Relaxed structures from a DFT study of XeF2 adsorbed on TiN(111), with a full layer of O in the places of the next N, and H on one O in three

They can include metastable forms and reference structures, such as a clean host or a free molecule. Learned potentials proposed many of the starting structures, and made any amorphous part.

A slab (F2H4N36O24Ti48Xe), relaxed in r2SCAN+rVV10 with the first 48 atoms held:
115
Lattice="10.3475 0 0 -5.1737 8.9612 0 0 0 31" pbc="T T F"
O 1.725 0 5
O 6.898 0 5
O -0.862 1.494 5
O 4.311 1.494 5
O 1.725 2.987 5
O 6.898 2.987 5
O -0.862 4.481 5
O 4.311 4.481 5
O -3.449 5.974 5
O 1.725 5.974 5
O -0.862 7.468 5
O 4.311 7.468 5
Ti 3.449 0 5.95
Ti 8.623 0 5.95
Ti 0.862 1.494 5.95
Ti 6.036 1.494 5.95
Ti -1.725 2.987 5.95
Ti 3.449 2.987 5.95
Ti 0.862 4.481 5.95
Ti 6.036 4.481 5.95
Ti -1.725 5.974 5.95
Ti 3.449 5.974 5.95
Ti -4.311 7.468 5.95
Ti 0.862 7.468 5.95
N 0 0 7.17
N 5.174 0 7.17
N 2.587 1.494 7.17
N 7.761 1.494 7.17
N 0 2.987 7.17
N 5.174 2.987 7.17
N -2.587 4.481 7.17
N 2.587 4.481 7.17
N 0 5.974 7.17
N 5.174 5.974 7.17
N -2.587 7.468 7.17
N 2.587 7.468 7.17
Ti 1.725 0 8.389
Ti 6.898 0 8.389
Ti -0.862 1.494 8.389
Ti 4.311 1.494 8.389
Ti 1.725 2.987 8.389
Ti 6.898 2.987 8.389
Ti -0.862 4.481 8.389
Ti 4.311 4.481 8.389
Ti -3.449 5.974 8.389
Ti 1.725 5.974 8.389
Ti -0.862 7.468 8.389
Ti 4.311 7.468 8.389
N 3.451 0.002 9.61
N 0.862 1.494 9.613
N 6.036 1.497 9.613
N -1.724 2.987 9.614
N 3.453 2.989 9.613
N 0.859 4.475 9.612
N 6.037 4.482 9.61
N -1.725 5.978 9.613
N 3.448 5.975 9.613
N -4.308 7.47 9.612
N 0.863 7.468 9.614
N 3.446 8.956 9.612
Ti 10.339 0.004 10.835
Ti 2.583 1.497 10.822
Ti 7.767 1.487 10.837
Ti -0.003 2.981 10.835
Ti 5.18 2.997 10.841
Ti -2.582 4.479 10.822
Ti 2.578 4.483 10.834
Ti 0.005 5.968 10.836
Ti 5.171 5.978 10.819
Ti -2.581 7.478 10.841
Ti 2.584 7.461 10.834
Ti 0.005 8.96 10.824
N 6.9 0.002 12.069
N -0.854 1.508 12.062
N 4.309 1.488 12.066
N 1.724 2.989 12.067
N 6.886 2.986 12.061
N -0.86 4.481 12.068
N 4.318 4.469 12.057
N 1.732 5.989 12.06
N 6.896 5.969 12.064
N -0.874 7.468 12.061
N 4.311 7.47 12.065
N -3.443 8.95 12.059
Ti 0.899 1.437 13.24
Ti 8.557 2.993 13.24
Ti 3.486 5.92 13.236
Ti 0.797 7.473 13.244
Ti 3.457 0.015 13.317
Ti 8.661 0.068 13.254
Ti 6.045 1.485 13.314
Ti 3.432 2.99 13.304
Ti 6.046 4.497 13.316
Ti 0.904 4.551 13.252
Ti -1.713 5.965 13.309
Ti 6.019 7.471 13.304
O 5.171 0.003 14.245
O 2.589 1.493 14.241
O 7.756 1.488 14.247
O -2.589 4.484 14.243
O 2.586 4.476 14.241
O -0.005 5.967 14.246
O 5.177 5.973 14.238
O 5.171 8.953 14.245
O 5.171 2.985 14.262
O -2.59 7.463 14.261
O 0.002 2.987 14.38
O 2.587 7.467 14.365
H 0.012 2.984 15.346
H 2.644 7.421 15.337
H 4.778 3.106 15.948
H -2.869 7.299 15.954
F 4.399 3.209 16.799
F -3.136 7.153 16.841
Xe 3.752 6.654 17.546

A slab (F2H4N36O24Ti48Xe), relaxed in r2SCAN+rVV10 with the first 48 atoms held:
115
Lattice="10.3475 0 0 -5.1737 8.9612 0 0 0 31" pbc="T T F"
O 1.725 0 5
O 6.898 0 5
O -0.862 1.494 5
O 4.311 1.494 5
O 1.725 2.987 5
O 6.898 2.987 5
O -0.862 4.481 5
O 4.311 4.481 5
O -3.449 5.974 5
O 1.725 5.974 5
O -0.862 7.468 5
O 4.311 7.468 5
Ti 3.449 0 5.95
Ti 8.623 0 5.95
Ti 0.862 1.494 5.95
Ti 6.036 1.494 5.95
Ti -1.725 2.987 5.95
Ti 3.449 2.987 5.95
Ti 0.862 4.481 5.95
Ti 6.036 4.481 5.95
Ti -1.725 5.974 5.95
Ti 3.449 5.974 5.95
Ti -4.311 7.468 5.95
Ti 0.862 7.468 5.95
N 0 0 7.17
N 5.174 0 7.17
N 2.587 1.494 7.17
N 7.761 1.494 7.17
N 0 2.987 7.17
N 5.174 2.987 7.17
N -2.587 4.481 7.17
N 2.587 4.481 7.17
N 0 5.974 7.17
N 5.174 5.974 7.17
N -2.587 7.468 7.17
N 2.587 7.468 7.17
Ti 1.725 0 8.389
Ti 6.898 0 8.389
Ti -0.862 1.494 8.389
Ti 4.311 1.494 8.389
Ti 1.725 2.987 8.389
Ti 6.898 2.987 8.389
Ti -0.862 4.481 8.389
Ti 4.311 4.481 8.389
Ti -3.449 5.974 8.389
Ti 1.725 5.974 8.389
Ti -0.862 7.468 8.389
Ti 4.311 7.468 8.389
N 3.45 0.006 9.618
N 0.864 1.502 9.619
N 6.031 1.498 9.614
N 3.454 2.988 9.611
N 8.607 2.988 9.597
N 0.864 4.474 9.617
N 6.028 4.477 9.611
N -1.724 5.983 9.62
N 3.45 5.968 9.619
N -4.295 7.486 9.601
N 0.878 7.451 9.603
N 3.45 8.954 9.62
Ti 0.023 0.011 10.842
Ti 7.75 1.494 10.83
Ti -0.057 2.993 10.818
Ti 7.749 4.479 10.826
Ti 0.019 5.963 10.846
Ti 5.203 6.015 10.791
Ti 0.029 8.918 10.794
Ti 2.605 1.543 10.883
Ti 5.131 2.99 10.893
Ti 2.606 4.434 10.878
Ti 2.594 7.442 10.862
Ti -2.58 7.501 10.865
N 4.339 1.461 12.024
N 1.665 2.989 12.021
N 4.34 4.512 12.025
N -0.861 1.51 12.066
N 6.888 2.988 12.053
N -0.859 4.465 12.069
N -3.451 5.986 12.066
N 1.734 5.979 12.07
N -0.871 7.47 12.073
N 4.303 7.467 12.071
N -3.438 8.958 12.072
N 1.723 8.951 12.069
Ti 3.495 0.109 13.213
Ti 0.925 1.479 13.201
Ti 6.014 1.461 13.212
Ti 0.931 4.499 13.209
Ti 6.012 4.521 13.216
Ti 3.495 5.868 13.209
Ti 8.656 0.09 13.264
Ti 8.532 2.997 13.275
Ti -1.686 5.893 13.257
Ti 0.766 7.479 13.281
Ti 5.937 7.466 13.28
O -0.001 0.006 14.243
O 0.002 5.962 14.241
O 5.175 0.007 14.258
O 7.736 1.497 14.251
O 7.735 4.476 14.252
O 5.178 5.969 14.258
O 2.606 1.495 14.382
O -0.015 2.986 14.357
O 5.168 2.99 14.44
O 2.616 4.476 14.376
O -2.587 7.471 14.366
O 2.586 7.464 14.356
H 0.151 2.984 15.316
Ti 3.082 2.981 15.339
H 5.635 2.98 15.291
H 2.619 7.434 15.321
H -2.571 7.47 15.329
F 1.617 3.004 16.412
F 4.204 2.931 16.752
Xe 3.502 6.331 17.664

A slab (F2H4N36O24Ti48Xe), relaxed in r2SCAN+rVV10 with the first 48 atoms held:
115
Lattice="10.3475 0 0 -5.1737 8.9612 0 0 0 31" pbc="T T F"
O 1.725 0 5
O 6.898 0 5
O -0.862 1.494 5
O 4.311 1.494 5
O 1.725 2.987 5
O 6.898 2.987 5
O -0.862 4.481 5
O 4.311 4.481 5
O -3.449 5.974 5
O 1.725 5.974 5
O -0.862 7.468 5
O 4.311 7.468 5
Ti 3.449 0 5.95
Ti 8.623 0 5.95
Ti 0.862 1.494 5.95
Ti 6.036 1.494 5.95
Ti -1.725 2.987 5.95
Ti 3.449 2.987 5.95
Ti 0.862 4.481 5.95
Ti 6.036 4.481 5.95
Ti -1.725 5.974 5.95
Ti 3.449 5.974 5.95
Ti -4.311 7.468 5.95
Ti 0.862 7.468 5.95
N 0 0 7.17
N 5.174 0 7.17
N 2.587 1.494 7.17
N 7.761 1.494 7.17
N 0 2.987 7.17
N 5.174 2.987 7.17
N -2.587 4.481 7.17
N 2.587 4.481 7.17
N 0 5.974 7.17
N 5.174 5.974 7.17
N -2.587 7.468 7.17
N 2.587 7.468 7.17
Ti 1.725 0 8.389
Ti 6.898 0 8.389
Ti -0.862 1.494 8.389
Ti 4.311 1.494 8.389
Ti 1.725 2.987 8.389
Ti 6.898 2.987 8.389
Ti -0.862 4.481 8.389
Ti 4.311 4.481 8.389
Ti -3.449 5.974 8.389
Ti 1.725 5.974 8.389
Ti -0.862 7.468 8.389
Ti 4.311 7.468 8.389
N 3.45 0.002 9.61
N 0.862 1.494 9.614
N 6.035 1.498 9.613
N -1.724 2.987 9.613
N 3.452 2.989 9.613
N 0.859 4.475 9.612
N 6.036 4.483 9.61
N -1.724 5.979 9.613
N 3.448 5.974 9.614
N -4.308 7.469 9.613
N 0.863 7.468 9.613
N 3.446 8.956 9.612
Ti 10.339 0.001 10.836
Ti 2.583 1.497 10.824
Ti 7.767 1.487 10.834
Ti -0.004 2.981 10.834
Ti 5.178 2.998 10.841
Ti -2.582 4.479 10.82
Ti 2.578 4.483 10.837
Ti 0.007 5.969 10.835
Ti 5.17 5.978 10.823
Ti -2.582 7.478 10.841
Ti 2.583 7.461 10.835
Ti 0.005 8.96 10.822
N 6.9 0 12.066
N -0.853 1.507 12.06
N 4.308 1.488 12.066
N 1.725 2.989 12.069
N 6.885 2.986 12.057
N -0.86 4.481 12.065
N 4.317 4.469 12.061
N 1.733 5.988 12.062
N 6.894 5.969 12.065
N -0.875 7.467 12.058
N 4.312 7.469 12.068
N -3.444 8.95 12.061
Ti 0.9 1.44 13.244
Ti 8.557 2.991 13.236
Ti 3.487 5.919 13.24
Ti 0.794 7.471 13.24
Ti 3.458 0.014 13.317
Ti 8.662 0.071 13.252
Ti 6.047 1.48 13.303
Ti 3.437 2.991 13.314
Ti 0.902 4.548 13.254
Ti 6.045 4.496 13.316
Ti -1.714 5.96 13.303
Ti 6.023 7.472 13.312
O 5.172 0.001 14.241
O 2.591 1.493 14.245
O 7.757 1.489 14.241
O 2.584 4.474 14.247
O 7.758 4.482 14.238
O -0.006 5.968 14.243
O 5.177 5.974 14.245
O 5.17 8.953 14.247
O 5.173 2.983 14.262
O -2.589 7.462 14.262
O -0.001 2.987 14.365
O 2.585 7.469 14.38
H -0.071 3.006 15.336
H 2.573 7.476 15.346
H 5.434 2.671 15.95
H -2.448 7.099 15.951
F 5.679 2.376 16.805
F -2.311 6.752 16.811
Xe -1.334 3.398 17.555

A slab (F2H4N36O24Ti48Xe), relaxed in rev-vdW-DF2 with the first 48 atoms held:
115
Lattice="10.362 0 0 -5.181 8.9737 0 0 0 31.0434" pbc="T T F"
O 1.727 0 5.007
O 6.908 0 5.007
O -0.863 1.496 5.007
O 4.317 1.496 5.007
O 1.727 2.991 5.007
O 6.908 2.991 5.007
O -0.863 4.487 5.007
O 4.317 4.487 5.007
O -3.454 5.982 5.007
O 1.727 5.982 5.007
O -0.863 7.479 5.007
O 4.317 7.479 5.007
Ti 3.454 0 5.958
Ti 8.635 0 5.958
Ti 0.863 1.496 5.958
Ti 6.045 1.496 5.958
Ti -1.727 2.991 5.958
Ti 3.454 2.991 5.958
Ti 0.863 4.487 5.958
Ti 6.045 4.487 5.958
Ti -1.727 5.982 5.958
Ti 3.454 5.982 5.958
Ti -4.317 7.479 5.958
Ti 0.863 7.479 5.958
N 0 0 7.18
N 5.181 0 7.18
N 2.591 1.496 7.18
N 7.772 1.496 7.18
N 0 2.991 7.18
N 5.181 2.991 7.18
N -2.591 4.487 7.18
N 2.591 4.487 7.18
N 0 5.982 7.18
N 5.181 5.982 7.18
N -2.591 7.479 7.18
N 2.591 7.479 7.18
Ti 1.727 0 8.401
Ti 6.908 0 8.401
Ti -0.863 1.496 8.401
Ti 4.317 1.496 8.401
Ti 1.727 2.991 8.401
Ti 6.908 2.991 8.401
Ti -0.863 4.487 8.401
Ti 4.317 4.487 8.401
Ti -3.454 5.982 8.401
Ti 1.727 5.982 8.401
Ti -0.863 7.479 8.401
Ti 4.317 7.479 8.401
N 3.454 0.006 9.632
N 0.866 1.504 9.632
N 6.04 1.5 9.627
N 3.459 2.992 9.624
N 8.62 2.992 9.61
N 0.866 4.481 9.63
N 6.038 4.484 9.625
N -1.726 5.992 9.633
N 3.455 5.977 9.632
N -4.301 7.496 9.615
N 0.879 7.462 9.616
N 3.455 8.967 9.632
Ti 7.763 1.496 10.845
Ti -0.054 2.997 10.832
Ti 7.763 4.487 10.842
Ti 5.209 6.022 10.808
Ti 0.027 8.933 10.811
Ti 0.021 0.01 10.857
Ti 2.607 1.542 10.894
Ti 5.142 2.994 10.904
Ti 2.608 4.444 10.889
Ti 0.017 5.974 10.86
Ti -2.584 7.508 10.879
Ti 2.597 7.456 10.876
N 4.343 1.468 12.042
N 1.675 2.993 12.039
N 4.343 4.514 12.043
N -0.861 1.512 12.08
N 6.897 2.992 12.067
N -0.859 4.472 12.082
N -3.455 5.994 12.08
N 1.736 5.987 12.085
N -0.873 7.482 12.088
N 4.308 7.477 12.085
N -3.442 8.972 12.086
N 1.726 8.964 12.084
Ti 3.502 0.109 13.234
Ti 0.923 1.483 13.218
Ti 6.024 1.463 13.23
Ti 0.925 4.505 13.222
Ti 6.021 4.527 13.232
Ti 3.502 5.881 13.226
Ti 8.669 0.088 13.281
Ti 8.545 2.999 13.292
Ti -1.689 5.903 13.275
Ti 0.77 7.487 13.298
Ti 5.95 7.479 13.293
O 0.001 0.007 14.27
O 5.182 0.008 14.284
O 7.749 1.499 14.278
O 7.747 4.482 14.278
O 0.002 5.971 14.269
O 5.185 5.977 14.28
O 2.614 1.503 14.404
O -0.015 2.99 14.379
O 2.615 4.485 14.403
O -2.592 7.482 14.393
O 2.59 7.474 14.384
O 5.179 2.993 14.464
H 0.16 2.987 15.35
H 5.65 2.991 15.324
Ti 3.073 2.996 15.382
H -2.58 7.479 15.367
H 2.633 7.453 15.36
F 1.593 2.995 16.458
F 4.212 3.006 16.795
Xe 4.086 6.8 17.667

A slab (F2H4N36O24Ti48Xe), relaxed in vdW-DF2 with the first 48 atoms held:
115
Lattice="10.6041 0 0 -5.3021 9.1834 0 0 0 31.7688" pbc="T T F"
O 1.768 0 5.124
O 7.069 0 5.124
O -0.883 1.531 5.124
O 4.418 1.531 5.124
O 1.768 3.061 5.124
O 7.069 3.061 5.124
O -0.883 4.592 5.124
O 4.418 4.592 5.124
O -3.535 6.122 5.124
O 1.768 6.122 5.124
O -0.883 7.653 5.124
O 4.418 7.653 5.124
Ti 3.534 0 6.098
Ti 8.837 0 6.098
Ti 0.883 1.531 6.098
Ti 6.186 1.531 6.098
Ti -1.768 3.061 6.098
Ti 3.534 3.061 6.098
Ti 0.883 4.592 6.098
Ti 6.186 4.592 6.098
Ti -1.768 6.122 6.098
Ti 3.534 6.122 6.098
Ti -4.418 7.653 6.098
Ti 0.883 7.653 6.098
N 0 0 7.348
N 5.302 0 7.348
N 2.651 1.531 7.348
N 7.953 1.531 7.348
N 0 3.061 7.348
N 5.302 3.061 7.348
N -2.651 4.592 7.348
N 2.651 4.592 7.348
N 0 6.122 7.348
N 5.302 6.122 7.348
N -2.651 7.653 7.348
N 2.651 7.653 7.348
Ti 1.768 0 8.597
Ti 7.069 0 8.597
Ti -0.883 1.531 8.597
Ti 4.418 1.531 8.597
Ti 1.768 3.061 8.597
Ti 7.069 3.061 8.597
Ti -0.883 4.592 8.597
Ti 4.418 4.592 8.597
Ti -3.535 6.122 8.597
Ti 1.768 6.122 8.597
Ti -0.883 7.653 8.597
Ti 4.418 7.653 8.597
N 6.181 1.533 9.849
N 3.542 3.062 9.846
N 8.821 3.062 9.831
N 6.178 4.589 9.847
N 0.902 7.636 9.839
N -4.4 7.672 9.839
N 3.537 0.006 9.855
N 0.886 1.54 9.855
N 0.886 4.584 9.853
N -1.766 6.133 9.859
N 3.537 6.116 9.856
N 3.536 9.175 9.859
Ti 0.029 0.016 11.101
Ti 7.939 1.53 11.087
Ti -0.069 3.066 11.087
Ti 7.938 4.593 11.084
Ti 0.026 6.107 11.103
Ti 5.338 6.17 11.05
Ti 2.663 7.618 11.139
Ti -2.639 7.696 11.142
Ti 0.035 9.135 11.055
Ti 2.674 1.593 11.156
Ti 5.252 3.064 11.177
Ti 2.675 4.532 11.151
N 4.45 1.489 12.313
N 1.694 3.063 12.309
N 7.059 3.062 12.346
N 4.45 4.633 12.313
N 1.78 0 12.37
N -0.885 1.544 12.361
N -0.884 4.578 12.363
N -3.538 6.135 12.361
N 1.778 6.124 12.367
N -0.89 7.657 12.372
N 4.413 7.65 12.369
N 1.765 9.171 12.365
Ti 3.577 0.138 13.545
Ti 0.961 1.516 13.526
Ti 6.159 1.502 13.539
Ti 0.964 4.611 13.53
Ti 6.156 4.628 13.541
Ti 3.577 5.991 13.537
Ti 8.872 0.101 13.591
Ti 8.727 3.07 13.609
Ti -1.726 6.031 13.584
Ti 6.063 7.644 13.625
Ti 0.763 7.672 13.629
O 0.002 0.006 14.575
O 5.305 0.01 14.598
O 7.933 1.534 14.585
O 7.931 4.588 14.585
O 0.004 6.112 14.573
O 5.308 6.115 14.594
O 2.68 1.556 14.734
O -0.026 3.061 14.691
O 2.682 4.571 14.732
O 2.646 7.646 14.696
O -2.656 7.659 14.704
O 5.316 3.063 14.79
H 0.096 3.058 15.661
Ti 3.126 3.065 15.749
H 5.768 3.061 15.656
H 2.687 7.626 15.668
H -2.635 7.657 15.675
F 1.631 3.068 16.836
F 4.307 3.07 17.161
Xe 4.043 6.756 18.067
